Relaxed surfaces of IrPt56Co15 (P-31m)

Miller indices refer to the conventional cell with roughly a = 9.5 Å, c = 13.5 Å. A slab's termination, or an adsorbate's site, needn't be the most stable one. Unless it was free, the lattice is the bulk crystal's, which may come from another functional.

A (0001) slab (15 Co, 1 Ir and 56 Pt atoms, net moment 49.3 μB), relaxed in r2SCAN with the first 36 atoms held:
72
Lattice="9.5059 0 0 -4.7529 8.2323 0 0 0 25.5031" pbc="T T F"
Pt 4.737 0 5.935
Pt 2.37 1.354 5.931
Pt 7.148 1.376 5.931
Pt -0.013 2.73 5.931
Pt 4.753 2.744 5.87
Pt -2.368 4.102 5.935
Pt 2.384 4.13 5.935
Pt 0 5.488 5.87
Pt 4.74 5.503 5.931
Pt -2.383 6.879 5.931
Pt 2.395 6.856 5.931
Ir 0 0 5.98
Co 3.175 0 8.121
Co -1.587 2.749 8.121
Co 3.166 5.483 8.121
Pt 7.911 0 8.204
Pt 0.798 1.382 8.204
Pt 5.55 1.368 8.218
Pt 3.162 2.741 8.218
Pt 0.793 4.109 8.218
Pt 5.546 4.123 8.218
Pt -1.591 5.491 8.218
Pt -3.955 6.851 8.204
Pt 0.798 6.864 8.218
Pt 1.583 0 10.413
Co 6.339 0 10.383
Pt -0.792 1.371 10.413
Pt 3.959 1.373 10.42
Co 1.583 2.743 10.383
Pt 6.337 2.742 10.42
Pt -0.791 4.115 10.42
Pt 3.962 4.117 10.42
Co -3.169 5.49 10.383
Pt 1.584 5.49 10.42
Pt -0.794 6.859 10.42
Pt 3.961 6.861 10.413
Co 0 0 12.622
Pt 4.749 0 12.63
Pt 2.375 1.372 12.626
Pt 7.13 1.371 12.626
Pt 0 2.743 12.626
Co 4.753 2.744 12.626
Pt -2.375 4.113 12.63
Pt 2.378 4.119 12.63
Co 0 5.488 12.626
Pt 4.753 5.49 12.626
Pt -2.378 6.861 12.626
Pt 2.378 6.861 12.626
Pt 7.925 0 14.83
Pt 0.79 1.369 14.83
Pt 5.545 1.375 14.831
Pt 3.171 2.743 14.831
Pt 0.79 4.118 14.831
Pt 5.542 4.114 14.831
Pt -1.582 5.49 14.831
Pt -3.962 6.863 14.83
Pt 0.792 6.857 14.831
Co 3.171 0 14.918
Co -1.585 2.746 14.918
Co 3.168 5.487 14.918
Co 6.337 0 17.016
Co 1.584 2.744 17.016
Co -3.169 5.488 17.016
Pt 1.607 0 17.073
Pt -0.804 1.392 17.073
Pt 3.95 1.352 17.074
Pt 6.36 2.744 17.074
Pt -0.804 4.096 17.074
Pt 3.949 4.136 17.074
Pt 1.607 5.488 17.074
Pt 3.949 6.84 17.073
Pt -0.803 6.88 17.074

A (0001) slab with H2O added as an adsorbate (15 Co, 2 H, 1 Ir, 1 O and 56 Pt atoms, net moment 47.9 μB), relaxed in r2SCAN with the first 36 atoms held:
75
Lattice="9.5059 0 0 -4.7529 8.2323 0 0 0 25.5031" pbc="T T F"
Pt 1.607 0 5.919
Pt -0.804 1.392 5.919
Pt 3.949 1.352 5.92
Pt 6.36 2.744 5.92
Pt -0.804 4.096 5.92
Pt 3.949 4.136 5.92
Pt 1.607 5.488 5.92
Pt 3.949 6.84 5.919
Pt -0.804 6.88 5.92
Co 6.337 0 5.977
Co 1.585 2.745 5.977
Co -3.168 5.488 5.977
Co 3.171 0 8.076
Co -1.585 2.746 8.076
Co 3.168 5.486 8.076
Pt 7.925 0 8.161
Pt 0.791 1.369 8.161
Pt 5.545 1.375 8.163
Pt 3.171 2.743 8.163
Pt 0.79 4.118 8.163
Pt 5.543 4.114 8.163
Pt -1.582 5.489 8.163
Pt -3.962 6.863 8.161
Pt 0.792 6.857 8.163
Co 0 0 10.367
Pt 4.753 0 10.367
Pt 2.374 1.371 10.367
Pt 7.132 1.371 10.367
Pt 0 2.742 10.367
Co 4.753 2.744 10.367
Pt -2.376 4.116 10.367
Pt 2.376 4.116 10.367
Co 0 5.488 10.367
Pt 4.753 5.491 10.367
Pt -2.379 6.862 10.367
Pt 2.379 6.862 10.367
Pt 1.584 0.001 12.592
Co 6.335 0 12.607
Pt -0.791 1.37 12.593
Pt 3.956 1.371 12.577
Co 1.585 2.746 12.607
Pt 6.341 2.739 12.574
Pt -0.79 4.11 12.575
Pt 3.963 4.122 12.575
Co -3.168 5.487 12.608
Pt 1.588 5.492 12.577
Pt -0.797 6.861 12.576
Pt 3.96 6.862 12.592
Pt 7.916 -0.001 14.807
Pt 0.797 1.377 14.806
Pt 5.55 1.365 14.772
Pt 3.158 2.745 14.769
Pt 0.796 4.108 14.772
Pt 5.549 4.123 14.769
Pt -1.593 5.488 14.769
Pt -3.956 6.852 14.802
Pt 0.797 6.869 14.771
Co 3.172 0.001 14.875
Co -1.586 2.748 14.874
Co 3.166 5.486 14.875
Pt 4.742 0.001 17.061
Ir 9.501 0.005 17.07
Pt 2.386 1.36 17.067
Pt 7.135 1.388 17.059
Pt -0.017 2.747 17.06
Pt 4.751 2.746 17.119
Pt -2.373 4.109 17.059
Pt 2.381 4.125 17.061
Pt -0.002 5.489 17.119
Pt 4.735 5.486 17.066
Pt 2.382 6.845 17.065
Pt -2.366 6.875 17.064
O -4.714 8.181 19.26
H 0.986 0.016 19.455
H 4.547 7.263 19.452

A (0001) slab with H2O added as an adsorbate (15 Co, 2 H, 1 Ir, 1 O and 56 Pt atoms, net moment 49.4 μB), relaxed in r2SCAN with the first 36 atoms held:
75
Lattice="9.5059 0 0 -4.7529 8.2323 0 0 0 25.5031" pbc="T T F"
Pt 4.737 0 5.935
Pt 2.37 1.354 5.931
Pt 7.148 1.376 5.931
Pt -0.013 2.73 5.931
Pt 4.753 2.744 5.87
Pt -2.368 4.102 5.935
Pt 2.384 4.13 5.935
Pt 0 5.488 5.87
Pt 4.74 5.503 5.931
Pt -2.383 6.879 5.931
Pt 2.395 6.856 5.931
Ir 0 0 5.98
Co 3.175 0 8.121
Co -1.587 2.749 8.121
Co 3.166 5.483 8.121
Pt 7.911 0 8.204
Pt 0.798 1.382 8.204
Pt 5.55 1.368 8.218
Pt 3.162 2.741 8.218
Pt 0.793 4.109 8.218
Pt 5.546 4.123 8.218
Pt -1.591 5.491 8.218
Pt -3.955 6.851 8.204
Pt 0.798 6.864 8.218
Pt 1.583 0 10.413
Co 6.339 0 10.383
Pt -0.792 1.371 10.413
Pt 3.959 1.373 10.42
Co 1.583 2.743 10.383
Pt 6.337 2.742 10.42
Pt -0.791 4.115 10.42
Pt 3.962 4.117 10.42
Co -3.169 5.49 10.383
Pt 1.584 5.49 10.42
Pt -0.794 6.859 10.42
Pt 3.961 6.861 10.413
Pt 4.751 0 12.641
Co 9.501 0 12.627
Pt 2.378 1.372 12.626
Pt 7.129 1.37 12.637
Pt -0.001 2.741 12.626
Co 4.754 2.741 12.63
Pt 2.378 4.121 12.632
Pt 7.131 4.112 12.632
Co 0.001 5.491 12.63
Pt 4.752 5.491 12.626
Pt -2.375 6.861 12.626
Pt 2.376 6.862 12.637
Pt 0.792 1.365 14.825
Pt 3.172 2.745 14.828
Pt 0.785 4.118 14.827
Pt 5.538 4.114 14.827
Pt -1.581 5.487 14.828
Pt -3.961 6.867 14.825
Co 3.17 0 14.92
Pt 7.917 0 14.857
Pt 5.548 1.369 14.857
Co -1.586 2.747 14.92
Co 3.167 5.486 14.92
Pt 0.795 6.863 14.857
Co 1.584 2.744 17.019
Co -3.169 5.488 17.019
Pt 1.598 0 17.077
Co 6.326 0 17.13
Pt -0.784 1.413 17.071
Pt 3.923 1.358 17.068
Pt 6.368 2.77 17.071
Pt -0.799 4.103 17.08
Pt 3.954 4.13 17.08
Pt 1.615 5.463 17.071
Pt 3.969 6.82 17.071
Pt -0.829 6.874 17.068
O 6.436 0 19.265
H 6.987 0.772 19.462
H 2.234 7.46 19.462

A (0001) slab with NH3 added as an adsorbate (15 Co, 3 H, 1 Ir, 1 N and 56 Pt atoms, net moment 47.8 μB), relaxed in r2SCAN with the first 36 atoms held:
76
Lattice="9.5059 0 0 -4.7529 8.2323 0 0 0 25.5031" pbc="T T F"
Pt 1.607 0 5.919
Pt -0.804 1.392 5.919
Pt 3.949 1.352 5.92
Pt 6.36 2.744 5.92
Pt -0.804 4.096 5.92
Pt 3.949 4.136 5.92
Pt 1.607 5.488 5.92
Pt 3.949 6.84 5.919
Pt -0.804 6.88 5.92
Co 6.337 0 5.977
Co 1.585 2.745 5.977
Co -3.168 5.488 5.977
Co 3.171 0 8.076
Co -1.585 2.746 8.076
Co 3.168 5.486 8.076
Pt 7.925 0 8.161
Pt 0.791 1.369 8.161
Pt 5.545 1.375 8.163
Pt 3.171 2.743 8.163
Pt 0.79 4.118 8.163
Pt 5.543 4.114 8.163
Pt -1.582 5.489 8.163
Pt -3.962 6.863 8.161
Pt 0.792 6.857 8.163
Co 0 0 10.367
Pt 4.753 0 10.367
Pt 2.374 1.371 10.367
Pt 7.132 1.371 10.367
Pt 0 2.742 10.367
Co 4.753 2.744 10.367
Pt -2.376 4.116 10.367
Pt 2.376 4.116 10.367
Co 0 5.488 10.367
Pt 4.753 5.491 10.367
Pt -2.379 6.862 10.367
Pt 2.379 6.862 10.367
Pt 1.583 0 12.595
Co 6.334 0 12.608
Pt -0.792 1.371 12.595
Pt 3.956 1.371 12.578
Co 1.586 2.747 12.608
Pt 6.341 2.741 12.578
Pt -0.791 4.112 12.578
Pt 3.962 4.121 12.578
Co -3.167 5.485 12.608
Pt 1.588 5.492 12.578
Pt -0.797 6.862 12.578
Pt 3.961 6.861 12.595
Pt 7.918 0 14.809
Pt 0.794 1.376 14.809
Pt 5.551 1.364 14.775
Pt 3.159 2.743 14.775
Pt 0.796 4.108 14.775
Pt 5.549 4.125 14.775
Pt -1.594 5.49 14.775
Pt -3.959 6.857 14.809
Pt 0.798 6.868 14.775
Co 3.171 0 14.873
Co -1.585 2.746 14.873
Co 3.168 5.487 14.873
Ir 0 0 17.122
Pt 4.741 0 17.064
Pt 2.387 1.359 17.065
Pt 7.135 1.388 17.066
Pt -0.017 2.747 17.066
Pt 4.753 2.745 17.125
Pt -2.371 4.107 17.064
Pt 2.382 4.126 17.064
Pt 0 5.489 17.125
Pt 4.736 5.486 17.066
Pt 2.382 6.845 17.065
Pt -2.366 6.874 17.066
N -4.752 8.231 19.218
H 8.551 0 19.56
H 0.477 0.827 19.56
H -4.275 7.405 19.565
